Relaxed structures from a DFT study of an O vacancy holding one H in amorphous Ga-Zn oxide (Ga:Zn = 1:5)

They can include metastable forms and reference structures, such as a clean host or a free molecule. Learned potentials proposed many of the starting structures, and made any amorphous part.

A periodic cell (Ga12HO77Zn60, charge +1), relaxed in r2SCAN:
150
Lattice="12.4148 0 0 0 12.4148 0 0 0 12.4148" pbc="T T T"
O 12.339 0.741 0.218
Zn 11.066 8.278 0.224
Ga 0.432 11.369 0.326
Zn 9.131 6.027 0.715
Zn 10.639 1.429 0.987
O 1.636 4.84 1.003
O 9.29 7.922 1.012
O 4.584 5.333 1.194
Zn 7.597 9.452 1.243
Zn 5.419 0.283 1.332
O 10.94 5.084 1.302
O 0.143 7.867 1.311
O 5.96 8.257 1.364
O 3.561 0.519 1.503
Zn 6.82 3.357 1.623
O 7.621 5.186 1.61
O 9.737 12.158 1.578
Zn 0.307 6.075 1.738
O 6.834 1.478 1.919
Zn 6.078 6.41 1.94
O 6.367 11.058 1.857
Ga 3.042 5.059 2.172
O 0.701 11.133 2.155
Zn 7.886 12.144 2.515
Zn 0.471 9.232 2.564
Zn 2.741 11.647 2.63
O 11.374 2.118 2.703
Ga 11.178 3.98 2.79
Zn 5.341 9.74 2.839
Zn 9.42 8.19 2.939
Zn 0.238 0.58 3.071
O 2.509 6.537 3.119
O 8.537 10.049 3.092
Zn 10.312 11.013 3.211
O 3.605 3.713 3.32
O 3.509 10.027 3.335
O 0.209 4.889 3.502
Zn 8.226 4.916 3.509
O 10.995 9.201 3.523
O 1.979 0.665 3.809
O 6.674 3.713 3.764
O 5.366 6.174 3.833
Zn 6.617 1.727 3.928
O 9.776 3.89 3.964
O 8.535 6.793 3.991
Ga 3.091 2.063 4.148
Zn 3.858 7.386 4.122
O 8.275 0.729 4.208
Zn 10.086 1.508 4.206
O 11.301 12.245 4.323
Ga 5.057 4.352 4.375
Zn 0.998 6.627 4.401
O 1.015 8.644 4.392
O 6.157 8.975 4.517
O 4.811 1.584 4.601
Zn 6.772 7.147 4.836
Zn 2.527 9.752 4.945
Zn 7.895 9.855 4.921
Zn 0.726 4.014 5.154
Ga 11.734 8.833 5.17
O 11.537 7.033 5.479
O 2.15 2.841 5.575
Zn 9.586 6.915 5.657
Zn 10.375 3.882 5.837
O 3.599 8.243 5.817
Zn 0.027 11.756 5.854
O 9.909 2.041 6.147
O 4.64 4.32 6.135
O 1.533 5.677 6.091
Zn 5.139 9.398 6.125
Zn 8.401 0.636 6.256
H 11.973 3.795 6.309
O 8.938 8.65 6.258
Zn 4.91 1.029 6.41
O 1.713 10.696 6.426
O 7.93 11.093 6.395
O 11.542 10.03 6.546
O 4.979 11.329 6.534
O 6.877 6.524 6.667
O 9.724 5.37 6.806
Zn 2.851 4.341 6.914
O 0.144 0.773 7.095
Zn 12.218 6.209 7.107
Zn 2.634 7.129 7.065
O 6.712 1.134 7.16
Zn 1.716 1.792 7.221
Zn 9.68 10.314 7.238
Zn 5.395 5.526 7.435
Zn 3.186 11.393 7.394
Zn 8.091 5.126 7.507
O 3.375 0.918 7.603
Ga 10.917 1.358 7.585
Zn 7.64 8.103 7.622
Ga 6.529 11.335 7.596
Zn 0.716 9.62 7.74
O 6.134 9.316 7.832
O 9.775 12.352 7.768
O 0.971 7.675 7.918
O 3.729 6.027 8.217
O 1.818 3.458 8.39
Zn 6.688 2.463 8.556
O 6.757 4.523 8.646
O 11.05 2.504 9.022
O 11.753 5.777 8.959
Zn 0.008 3.896 9.084
O 9.578 9.911 9.239
O 8.306 7.228 9.331
O 3.665 10.934 9.267
O 6.967 11.663 9.344
Zn 4.984 9.437 9.39
Zn 8.867 11.859 9.399
Zn 4 0.439 9.488
O 4.995 2.136 9.555
Zn 3.241 2.972 9.649
Ga 0.375 7.382 9.724
O 0.642 9.469 9.691
Zn 10.049 6.403 9.821
Zn 6.979 6.01 9.952
Zn 3.52 6.627 10.017
O 7.889 2.198 10.135
Zn 11.22 9.784 10.21
Zn 8.21 9.048 10.309
Zn 9.856 1.841 10.39
Zn 2.401 9.904 10.511
O 3.75 8.459 10.636
O 2.515 1.378 10.675
O 1.637 6.482 10.708
O 11.199 7.758 10.718
O 6.353 9.189 10.785
O 9.981 12.404 10.856
O 3.381 4.375 11.032
Zn 6.178 1.703 11.079
O 0.302 3.723 11.137
O 5.489 6.26 11.055
Zn 6.52 11.095 11.219
O 9.308 5.254 11.276
Zn 0.829 1.805 11.383
Zn 8.183 3.663 11.393
Ga 1.695 4.893 11.602
O 5.334 0.094 11.698
Ga 4.95 4.716 11.931
O 2.023 11.076 11.949
Zn 10.989 4.198 11.959
Zn 5.232 8.114 11.965
O 8.285 10.336 12.03
Zn 3.215 0.21 12.089
O 6.293 3.464 12.092
O 9.819 2.68 12.209
O 11.346 10.312 12.206
Ga 9.767 11.36 12.316

A periodic cell (Ga12HO77Zn60, charge +1), relaxed in HSE06:
150
Lattice="12.4148 0 0 0 12.4148 0 0 0 12.4148" pbc="T T T"
O 12.342 0.737 0.213
Zn 11.079 8.277 0.223
Ga 0.432 11.37 0.324
Zn 9.131 6.022 0.712
Zn 10.645 1.423 0.985
O 1.647 4.843 0.998
O 9.307 7.911 1.009
O 4.589 5.317 1.204
Zn 5.427 0.284 1.329
O 10.944 5.072 1.303
O 0.153 7.858 1.309
Zn 7.587 9.471 1.252
O 5.957 8.265 1.365
O 3.569 0.518 1.498
Zn 6.782 3.37 1.635
O 7.619 5.19 1.611
O 9.736 12.154 1.569
Zn 0.306 6.064 1.73
O 6.829 1.488 1.929
Zn 6.074 6.417 1.939
O 6.375 11.067 1.875
O 0.7 11.13 2.146
Ga 3.043 5.056 2.173
Zn 7.892 12.166 2.513
Zn 0.483 9.224 2.558
Zn 2.741 11.661 2.63
O 11.369 2.121 2.701
Ga 11.176 3.978 2.792
Zn 5.338 9.754 2.848
Zn 9.424 8.191 2.93
Zn 0.24 0.582 3.067
O 2.511 6.526 3.122
O 8.546 10.044 3.093
Zn 10.32 11.006 3.199
O 3.606 3.716 3.324
O 3.506 10.041 3.341
O 0.201 4.891 3.501
Zn 8.231 4.917 3.5
O 11.002 9.198 3.517
O 1.98 0.686 3.794
O 6.667 3.723 3.764
O 5.367 6.177 3.835
Zn 6.617 1.738 3.931
O 9.78 3.897 3.961
O 8.536 6.793 3.992
Zn 3.855 7.373 4.128
O 8.275 0.733 4.214
Zn 10.092 1.494 4.213
Ga 3.095 2.069 4.154
O 11.309 12.239 4.316
Ga 5.054 4.36 4.372
Zn 0.997 6.624 4.403
O 1.013 8.637 4.387
O 6.159 8.979 4.521
O 4.808 1.585 4.604
Zn 6.776 7.151 4.831
Zn 2.522 9.741 4.945
Zn 7.897 9.854 4.921
Zn 0.728 4.02 5.149
Ga 11.736 8.83 5.158
O 11.535 7.04 5.482
O 2.145 2.842 5.571
Zn 9.589 6.914 5.655
Zn 10.354 3.882 5.84
O 3.597 8.243 5.816
Zn 0.022 11.753 5.864
O 9.926 2.036 6.148
O 4.63 4.327 6.125
O 1.538 5.68 6.088
Zn 5.144 9.389 6.128
Zn 8.402 0.634 6.264
H 11.972 3.821 6.32
O 8.934 8.645 6.259
Zn 4.921 1.013 6.408
O 1.715 10.69 6.429
O 7.935 11.089 6.4
O 11.543 10.022 6.533
O 4.986 11.322 6.542
O 6.858 6.532 6.665
O 9.711 5.369 6.807
Zn 2.843 4.338 6.906
O 0.146 0.771 7.098
Zn 12.224 6.209 7.104
Zn 2.633 7.127 7.069
O 6.718 1.146 7.155
Zn 1.717 1.794 7.219
Zn 9.684 10.303 7.237
Zn 5.385 5.514 7.435
Zn 3.189 11.393 7.391
Zn 8.067 5.146 7.487
O 3.374 0.912 7.591
Ga 10.923 1.354 7.587
Zn 7.636 8.1 7.622
Ga 6.535 11.315 7.594
Zn 0.71 9.612 7.733
O 6.132 9.314 7.837
O 9.784 12.351 7.763
O 0.97 7.671 7.92
O 3.731 6.039 8.221
O 1.823 3.455 8.392
Zn 6.686 2.463 8.563
O 6.753 4.531 8.644
O 11.055 2.492 9.025
O 11.751 5.776 8.957
Zn 0.007 3.894 9.086
O 9.58 9.902 9.24
O 8.298 7.23 9.337
O 3.659 10.936 9.266
O 6.978 11.656 9.332
Zn 4.98 9.449 9.399
Zn 8.881 11.841 9.389
Zn 3.977 0.449 9.474
O 4.989 2.139 9.549
Zn 3.237 2.976 9.667
Ga 0.373 7.375 9.719
O 0.64 9.462 9.681
Zn 10.046 6.406 9.829
Zn 6.974 6.006 9.952
Zn 3.514 6.63 10.022
O 7.885 2.202 10.139
Zn 11.225 9.777 10.214
Zn 8.205 9.046 10.317
Zn 9.846 1.833 10.386
Zn 2.395 9.904 10.509
O 3.745 8.46 10.637
O 2.521 1.376 10.685
O 1.629 6.478 10.706
O 11.206 7.755 10.715
O 6.346 9.205 10.79
O 9.97 12.4 10.859
O 3.383 4.383 11.041
Zn 6.161 1.72 11.076
O 0.31 3.726 11.141
O 5.492 6.262 11.067
Zn 6.532 11.11 11.207
O 9.304 5.247 11.275
Zn 0.834 1.806 11.385
Zn 8.188 3.645 11.416
Ga 1.697 4.896 11.602
O 5.345 0.1 11.702
Ga 4.95 4.724 11.936
O 2.017 11.075 11.947
Zn 10.987 4.194 11.96
Zn 5.228 8.124 11.963
O 8.288 10.335 12.033
Zn 3.225 0.193 12.091
O 6.288 3.472 12.098
O 9.828 2.674 12.204
O 11.346 10.316 12.203
Ga 9.767 11.354 12.312

A periodic cell (Ga12HO77Zn60, charge -1), relaxed in r2SCAN:
150
Lattice="12.4148 0 0 0 12.4148 0 0 0 12.4148" pbc="T T T"
Zn 11.046 8.246 0.241
Ga 0.382 11.423 0.257
Zn 9.07 6.01 0.732
Zn 10.649 1.4 0.857
O 1.631 4.812 0.977
O 9.282 7.91 1.038
O 4.601 5.287 1.216
Zn 5.381 0.271 1.295
O 10.905 5.113 1.302
O 0.152 7.913 1.295
Zn 7.551 9.478 1.295
O 3.52 0.597 1.402
O 5.937 8.257 1.392
O 9.73 12.169 1.554
Zn 6.769 3.357 1.674
O 7.567 5.188 1.67
Zn 0.457 6.159 1.821
O 6.344 11.079 1.892
O 6.795 1.462 1.959
Zn 6.009 6.418 2.023
O 0.626 11.24 2.099
Ga 3.037 5.056 2.171
O 11.369 2.159 2.497
Zn 0.474 9.307 2.527
Zn 7.889 12.184 2.536
Zn 2.685 11.77 2.575
Ga 11.205 3.999 2.818
Zn 9.412 8.228 2.949
Zn 5.275 9.738 2.857
O 2.441 6.592 2.954
Zn 0.194 0.738 3.121
O 8.546 10.11 3.095
Zn 10.329 11.088 3.214
O 3.626 3.742 3.348
O 3.482 10.21 3.296
O 0.226 4.919 3.494
Zn 8.249 4.916 3.539
O 10.989 9.26 3.5
O 1.957 0.754 3.786
O 6.704 3.692 3.8
O 5.301 6.119 3.92
Zn 6.641 1.716 3.975
O 9.778 3.857 3.979
O 8.5 6.82 3.985
O 8.353 0.801 4.246
Ga 3.059 2.137 4.182
Zn 10.159 1.659 4.317
O 1.007 8.633 4.326
Zn 0.919 6.562 4.437
O 11.294 12.317 4.36
Ga 5.091 4.283 4.456
Zn 3.594 6.928 4.483
O 6.191 9.018 4.497
O 4.797 1.636 4.602
Zn 6.712 7.168 4.825
H 11.844 2.679 4.89
Zn 2.556 9.691 4.86
Zn 7.906 9.892 4.924
Ga 11.743 8.821 5.127
Zn 0.492 3.922 5.354
O 11.528 7.033 5.453
O 2.133 2.922 5.602
Zn 9.573 6.937 5.641
O 2.286 5.895 5.681
Zn 0.055 11.725 5.845
Zn 10.537 3.881 5.895
O 3.606 8.325 5.87
Zn 5.148 9.429 6.085
O 4.767 4.176 6.24
Zn 8.446 0.676 6.304
O 8.923 8.67 6.251
Zn 4.929 1.069 6.412
O 9.884 2.128 6.424
O 1.704 10.618 6.389
O 7.956 11.135 6.404
O 11.541 10.009 6.514
O 5.002 11.367 6.5
O 6.846 6.534 6.653
Zn 2.88 4.392 6.822
O 9.683 5.37 6.759
Zn 12.054 5.804 7.007
O 0.216 0.722 7.111
Zn 2.617 7.188 7.143
O 6.731 1.181 7.152
Zn 1.74 1.83 7.213
Zn 9.696 10.285 7.246
Zn 3.178 11.363 7.316
O 3.367 0.885 7.547
Zn 8.074 5.171 7.532
Zn 5.402 5.518 7.497
Zn 7.606 8.104 7.605
Zn 0.711 9.452 7.648
Ga 6.529 11.338 7.583
Ga 11.007 1.284 7.664
O 0.815 7.452 7.811
O 6.127 9.349 7.815
O 9.847 12.295 7.806
O 3.765 6.099 8.254
O 1.891 3.499 8.363
Zn 6.676 2.534 8.524
O 6.768 4.56 8.699
Zn 0.062 3.955 8.994
O 11.601 5.722 9.04
O 3.632 10.899 9.208
O 11.413 2.2 9.268
O 8.282 7.287 9.286
O 9.593 9.905 9.26
O 6.959 11.672 9.33
Zn 3.952 0.411 9.433
Zn 4.961 9.42 9.372
Zn 8.861 11.823 9.395
O 4.995 2.097 9.524
Zn 3.262 2.964 9.637
O 0.656 9.334 9.603
Ga 0.315 7.248 9.662
Zn 9.965 6.4 9.892
O 7.901 2.234 10.101
Zn 7.128 5.968 10.147
Zn 3.552 6.637 10.055
Zn 11.25 9.69 10.192
Zn 8.196 9.033 10.31
Zn 9.821 1.85 10.371
O 2.409 1.328 10.507
Zn 2.368 9.885 10.477
O 1.64 6.423 10.648
O 11.188 7.715 10.746
O 3.74 8.474 10.667
Zn 0.524 1.667 10.775
O 6.327 9.194 10.768
O 9.795 0.028 10.928
Zn 6.187 1.679 11.034
O 3.422 4.321 11.05
O 0.346 3.727 11.06
O 5.484 6.263 11.077
O 8.819 5.444 11.239
Zn 6.502 11.089 11.204
Zn 8.165 3.645 11.442
Ga 1.733 4.847 11.58
O 5.333 0.093 11.68
Ga 4.979 4.706 11.945
O 1.976 11.085 11.892
Zn 3.065 0.317 12.026
Zn 5.239 8.113 11.978
O 8.248 10.283 12.048
O 9.852 2.784 12.139
O 6.276 3.407 12.123
Zn 11.255 4.076 12.162
O 11.32 10.301 12.156
O 12.259 0.741 12.323
Ga 9.728 11.308 12.323

A periodic cell (Ga12HO77Zn60, charge -1), relaxed in HSE06:
150
Lattice="12.4148 0 0 0 12.4148 0 0 0 12.4148" pbc="T T T"
Zn 11.043 8.237 0.223
Ga 0.378 11.378 0.265
Zn 9.049 6.02 0.725
Zn 10.691 1.375 0.881
O 1.662 4.754 0.977
O 9.278 7.914 1.024
O 4.616 5.256 1.223
O 0.152 7.824 1.237
Zn 5.377 0.263 1.305
O 10.874 5.12 1.297
Zn 7.542 9.498 1.294
O 3.515 0.537 1.404
O 5.931 8.263 1.388
O 9.742 12.15 1.526
Zn 6.743 3.353 1.688
O 7.572 5.184 1.686
Zn 0.469 6.092 1.794
O 6.356 11.076 1.89
O 6.787 1.459 1.979
Zn 6.006 6.424 2.011
O 0.664 11.051 2.043
Ga 3.056 5.023 2.172
O 11.234 2.243 2.507
Zn 0.534 9.184 2.478
Zn 2.524 11.774 2.549
Zn 7.91 12.171 2.543
Ga 11.131 4.063 2.838
O 2.436 6.55 2.944
Zn 9.41 8.261 2.929
Zn 5.243 9.787 2.858
O 8.586 10.141 3.087
Zn 10.479 11.114 3.134
O 3.465 10.264 3.315
O 3.658 3.738 3.366
O 0.198 4.92 3.484
O 11.013 9.251 3.464
Zn 8.237 4.925 3.559
O 1.951 0.829 3.747
Zn 0.155 1.298 3.665
O 6.702 3.698 3.807
O 5.3 6.139 3.915
Zn 6.625 1.717 3.996
O 8.5 6.839 3.973
O 9.788 3.916 4.085
Ga 3.115 2.129 4.208
O 8.314 0.776 4.268
Zn 10.035 1.698 4.313
O 1.012 8.59 4.319
Zn 0.895 6.549 4.425
O 11.303 12.345 4.377
Ga 5.109 4.315 4.462
Zn 3.566 6.899 4.479
O 6.197 9.051 4.488
O 4.807 1.586 4.633
H 12.07 2.53 4.79
Zn 6.714 7.202 4.801
Zn 2.537 9.686 4.845
Zn 7.92 9.927 4.898
Ga 11.744 8.819 5.086
Zn 0.535 3.93 5.34
O 11.51 7.045 5.439
O 2.177 2.916 5.622
Zn 9.561 6.947 5.627
O 2.237 5.865 5.686
O 3.583 8.303 5.851
Zn 0.039 11.703 5.852
Zn 10.561 3.961 5.996
Zn 5.122 9.405 6.052
O 4.767 4.227 6.232
O 8.909 8.682 6.236
Zn 8.423 0.688 6.345
O 9.973 2.153 6.363
O 1.706 10.596 6.396
O 7.938 11.129 6.425
Zn 4.993 1.05 6.46
O 11.54 9.986 6.489
O 5.023 11.341 6.533
O 6.835 6.542 6.623
Zn 2.895 4.381 6.831
O 9.672 5.447 6.839
O 6.783 1.435 7.042
Zn 12.019 5.858 7.021
O 0.242 0.705 7.115
Zn 2.598 7.17 7.128
Zn 1.767 1.819 7.22
Zn 9.701 10.284 7.224
Zn 3.178 11.359 7.317
Zn 8.034 5.195 7.521
Zn 5.389 5.555 7.501
O 3.391 0.867 7.552
Ga 11.033 1.291 7.632
Zn 7.629 8.074 7.595
Zn 0.695 9.43 7.635
Ga 6.523 11.143 7.602
O 0.795 7.428 7.811
O 6.091 9.259 7.812
O 9.84 12.329 7.762
O 3.754 6.128 8.26
O 1.89 3.498 8.369
Zn 6.681 2.6 8.532
O 6.745 4.619 8.719
Zn 0.063 3.92 9.032
O 11.617 5.687 9.049
O 11.411 2.189 9.247
O 9.588 9.912 9.232
O 3.639 10.882 9.201
O 8.284 7.303 9.298
O 6.952 11.67 9.282
Zn 3.966 0.405 9.435
Zn 4.929 9.386 9.388
Zn 8.862 11.826 9.35
O 5.002 2.106 9.516
Zn 3.267 2.958 9.649
O 0.648 9.305 9.583
Ga 0.311 7.229 9.666
Zn 9.964 6.386 9.88
O 7.909 2.252 10.095
Zn 3.537 6.609 10.077
Zn 7.133 5.984 10.168
Zn 11.244 9.679 10.175
Zn 8.195 9.041 10.316
Zn 9.83 1.839 10.372
O 2.431 1.331 10.514
Zn 2.356 9.871 10.461
O 1.62 6.396 10.659
O 11.181 7.705 10.718
O 3.717 8.451 10.679
Zn 0.548 1.633 10.808
O 6.311 9.211 10.759
O 9.77 0.015 10.897
Zn 6.19 1.699 11.024
O 3.436 4.345 11.039
O 0.354 3.695 11.09
O 5.489 6.27 11.102
O 8.817 5.437 11.234
Zn 6.51 11.105 11.181
Zn 8.185 3.63 11.459
Ga 1.739 4.821 11.584
O 5.354 0.106 11.673
O 1.944 11.102 11.824
Ga 4.991 4.708 11.947
Zn 3.065 0.29 12.033
Zn 5.232 8.127 11.979
O 8.245 10.284 12.03
O 9.867 2.757 12.136
O 6.286 3.415 12.128
O 11.301 10.281 12.125
Zn 11.257 4.041 12.194
O 12.244 0.69 12.31
Ga 9.728 11.305 12.294

A periodic cell (Ga12HO77Zn60, charge +1), relaxed in r2SCAN:
150
Lattice="12.4148 0 0 0 12.4148 0 0 0 12.4148" pbc="T T T"
O 12.331 0.75 0.197
Zn 11.063 8.281 0.223
Ga 0.426 11.38 0.325
Zn 9.132 6.035 0.734
Zn 10.636 1.449 0.981
O 1.649 4.888 0.991
O 9.287 7.938 1.013
O 4.598 5.335 1.208
Zn 7.59 9.46 1.245
Zn 5.396 0.283 1.312
O 10.933 5.106 1.312
O 0.153 7.898 1.3
O 5.956 8.268 1.375
O 3.541 0.55 1.49
Zn 6.813 3.37 1.621
O 7.617 5.192 1.616
O 9.727 12.178 1.571
Zn 0.303 6.107 1.745
O 6.353 11.069 1.847
O 6.807 1.485 1.902
Zn 6.084 6.422 1.956
Ga 3.04 5.09 2.179
O 0.686 11.171 2.16
Zn 7.872 12.164 2.496
Zn 0.466 9.259 2.561
O 11.38 2.15 2.665
Zn 2.726 11.709 2.655
Ga 11.22 4.017 2.821
Zn 5.326 9.757 2.844
Zn 9.423 8.216 2.939
Zn 0.207 0.63 3.04
O 2.547 6.587 3.113
O 8.528 10.075 3.097
Zn 10.291 11.065 3.229
O 3.601 3.74 3.328
O 3.513 10.111 3.365
O 0.268 4.933 3.464
Zn 8.248 4.897 3.511
O 10.99 9.251 3.518
O 1.936 0.717 3.824
O 6.669 3.712 3.758
Zn 6.567 1.731 3.905
O 5.377 6.18 3.852
O 9.779 3.845 3.951
O 8.544 6.792 3.968
O 8.255 0.765 4.187
Zn 10.007 1.674 4.179
Ga 3.048 2.12 4.166
Zn 3.873 7.379 4.175
O 11.267 12.325 4.335
Ga 5.062 4.362 4.377
Zn 1.012 6.611 4.38
O 1.012 8.655 4.387
O 6.152 8.975 4.517
O 4.767 1.588 4.602
Zn 6.796 7.15 4.831
Zn 2.514 9.766 4.944
Zn 7.892 9.856 4.923
Ga 11.723 8.812 5.15
Zn 0.541 4.027 5.311
O 11.518 7.031 5.452
O 2.101 2.891 5.593
Zn 9.576 6.884 5.649
Zn 10.633 3.91 5.847
O 3.579 8.28 5.843
Zn 0.001 11.673 5.761
H 0.014 1.644 5.952
O 4.655 4.306 6.14
O 1.555 5.695 6.074
Zn 5.155 9.385 6.138
Zn 8.377 0.638 6.205
O 9.8 2.13 6.199
O 8.928 8.636 6.245
Zn 4.906 0.993 6.391
O 1.669 10.744 6.434
O 7.954 11.105 6.4
O 11.533 10.029 6.523
O 4.987 11.317 6.541
O 0.086 1.055 6.732
O 6.889 6.511 6.66
O 9.716 5.321 6.765
Zn 2.855 4.395 6.885
Zn 12.17 6.105 7.057
Zn 2.593 7.151 7.075
O 6.703 1.1 7.164
Zn 9.675 10.273 7.232
Zn 1.85 1.881 7.275
Zn 5.398 5.534 7.43
Zn 3.199 11.338 7.405
Zn 8.087 5.054 7.455
O 3.375 0.86 7.615
Ga 10.794 1.444 7.593
Zn 7.646 8.078 7.627
Ga 6.543 11.341 7.603
Zn 0.692 9.593 7.725
O 6.154 9.318 7.839
O 9.887 12.31 7.759
O 0.896 7.652 7.88
O 3.733 6.058 8.199
O 1.851 3.492 8.42
Zn 6.69 2.453 8.544
O 6.755 4.509 8.628
O 11.721 5.766 8.957
O 11.161 2.416 9.082
Zn 0.021 3.923 9.086
O 9.588 9.896 9.231
O 8.299 7.24 9.342
O 3.671 10.913 9.272
O 7.008 11.664 9.345
Zn 4.992 9.417 9.394
Zn 8.908 11.84 9.376
Zn 4.017 0.416 9.515
O 5 2.121 9.546
Zn 3.27 2.984 9.688
Ga 0.349 7.362 9.694
O 0.648 9.465 9.672
Zn 10.032 6.407 9.825
Zn 6.992 5.988 9.936
Zn 3.529 6.622 10.012
O 7.905 2.206 10.121
Zn 11.229 9.777 10.215
Zn 8.211 9.049 10.315
Zn 9.86 1.83 10.419
Zn 2.399 9.881 10.521
O 3.755 8.45 10.643
O 2.5 1.379 10.656
O 1.632 6.481 10.665
O 11.197 7.759 10.715
O 6.353 9.201 10.794
O 9.991 12.392 10.85
O 3.393 4.403 11.036
O 5.508 6.265 11.05
Zn 6.189 1.71 11.076
O 0.302 3.744 11.139
Zn 6.528 11.107 11.216
O 9.298 5.267 11.284
Zn 0.808 1.822 11.359
Zn 8.184 3.676 11.389
Ga 1.697 4.915 11.598
O 5.32 0.1 11.671
Ga 4.963 4.735 11.943
O 2.011 11.075 11.94
Zn 10.991 4.22 11.98
Zn 5.242 8.112 11.971
O 8.285 10.343 12.032
Zn 3.181 0.22 12.087
O 6.297 3.468 12.081
O 9.819 2.697 12.201
O 11.346 10.316 12.205
Ga 9.768 11.362 12.319

A periodic cell (Ga12HO77Zn60, charge +1), relaxed in HSE06:
150
Lattice="12.4148 0 0 0 12.4148 0 0 0 12.4148" pbc="T T T"
O 12.334 0.744 0.192
Zn 11.076 8.281 0.224
Ga 0.426 11.38 0.327
Zn 9.133 6.029 0.73
Zn 10.646 1.443 0.98
O 1.662 4.888 0.985
O 9.305 7.926 1.011
O 4.605 5.319 1.215
Zn 5.403 0.286 1.31
O 10.936 5.092 1.313
O 0.162 7.888 1.298
Zn 7.582 9.479 1.256
O 5.953 8.277 1.375
O 3.549 0.545 1.488
Zn 6.774 3.388 1.629
O 7.615 5.199 1.616
O 9.727 12.175 1.563
Zn 0.302 6.092 1.736
O 6.802 1.498 1.906
O 6.362 11.08 1.867
Zn 6.08 6.431 1.953
Ga 3.042 5.087 2.178
O 0.686 11.167 2.156
Zn 7.878 12.188 2.489
Zn 0.48 9.249 2.555
O 11.379 2.153 2.662
Zn 2.725 11.715 2.654
Ga 11.218 4.014 2.826
Zn 9.429 8.215 2.93
Zn 5.325 9.771 2.853
Zn 0.211 0.635 3.047
O 2.549 6.575 3.115
O 8.537 10.068 3.098
Zn 10.3 11.059 3.216
O 3.605 3.742 3.328
O 3.51 10.116 3.371
O 0.259 4.939 3.459
Zn 8.251 4.899 3.502
O 10.999 9.248 3.512
O 1.942 0.734 3.81
O 6.659 3.725 3.755
Zn 6.564 1.746 3.901
O 9.774 3.839 3.944
O 5.377 6.189 3.852
O 8.546 6.793 3.971
O 8.251 0.771 4.187
Zn 10.008 1.672 4.183
Ga 3.057 2.123 4.167
Zn 3.869 7.376 4.174
O 11.271 12.321 4.328
Ga 5.058 4.376 4.372
Zn 1.013 6.602 4.383
O 1.012 8.647 4.383
O 6.156 8.981 4.522
O 4.766 1.583 4.603
Zn 6.801 7.155 4.827
Zn 2.508 9.758 4.947
Zn 7.895 9.856 4.924
Ga 11.728 8.81 5.137
Zn 0.546 4.021 5.306
O 11.518 7.039 5.458
O 2.109 2.889 5.588
Zn 9.581 6.884 5.65
O 3.578 8.283 5.841
Zn 12.403 11.676 5.773
Zn 10.615 3.905 5.851
H 12.413 1.651 5.966
O 4.647 4.315 6.128
O 1.559 5.699 6.076
Zn 5.16 9.379 6.141
Zn 8.369 0.637 6.203
O 9.799 2.115 6.205
O 8.923 8.632 6.248
Zn 4.912 0.978 6.388
O 1.668 10.743 6.436
O 7.959 11.104 6.404
O 11.535 10.021 6.509
O 4.99 11.311 6.55
O 0.08 1.057 6.736
O 6.872 6.518 6.658
O 9.708 5.323 6.767
Zn 2.848 4.393 6.876
Zn 12.178 6.119 7.059
Zn 2.597 7.148 7.076
O 6.703 1.102 7.164
Zn 9.679 10.261 7.234
Zn 1.848 1.883 7.266
Zn 8.068 5.072 7.433
Zn 5.391 5.52 7.429
Zn 3.198 11.343 7.404
O 3.37 0.86 7.606
Ga 10.791 1.438 7.597
Zn 7.64 8.075 7.627
Ga 6.549 11.33 7.6
Zn 0.685 9.59 7.72
O 6.152 9.319 7.843
O 9.904 12.3 7.764
O 0.904 7.654 7.888
O 3.738 6.07 8.203
O 1.855 3.485 8.419
Zn 6.689 2.449 8.552
O 6.755 4.513 8.624
O 11.725 5.767 8.956
O 11.155 2.41 9.079
Zn 0.019 3.918 9.083
O 9.589 9.885 9.235
O 8.293 7.239 9.347
O 3.663 10.918 9.271
O 7.016 11.657 9.335
Zn 4.99 9.434 9.402
Zn 8.919 11.821 9.371
Zn 3.996 0.427 9.502
O 4.995 2.123 9.542
Zn 3.265 2.985 9.703
Ga 0.351 7.357 9.692
O 0.645 9.466 9.663
Zn 10.033 6.41 9.834
Zn 6.985 5.985 9.934
Zn 3.523 6.629 10.015
O 7.902 2.207 10.125
Zn 11.234 9.772 10.221
Zn 8.204 9.044 10.323
Zn 9.853 1.82 10.418
Zn 2.391 9.883 10.519
O 3.751 8.453 10.642
O 2.507 1.375 10.667
O 1.628 6.478 10.666
O 11.206 7.757 10.712
O 6.347 9.216 10.798
O 9.98 12.387 10.856
O 3.395 4.405 11.045
Zn 6.173 1.726 11.074
O 0.31 3.746 11.14
O 5.509 6.268 11.058
Zn 6.541 11.12 11.205
O 9.296 5.258 11.281
Zn 0.817 1.825 11.367
Zn 8.191 3.656 11.408
Ga 1.7 4.917 11.596
O 5.331 0.106 11.677
Ga 4.962 4.743 11.944
O 2.006 11.072 11.944
Zn 10.99 4.215 11.981
Zn 5.237 8.124 11.967
O 8.286 10.342 12.037
Zn 3.193 0.201 12.091
O 6.293 3.478 12.083
O 9.829 2.689 12.197
O 11.346 10.32 12.205
Ga 9.768 11.355 12.318
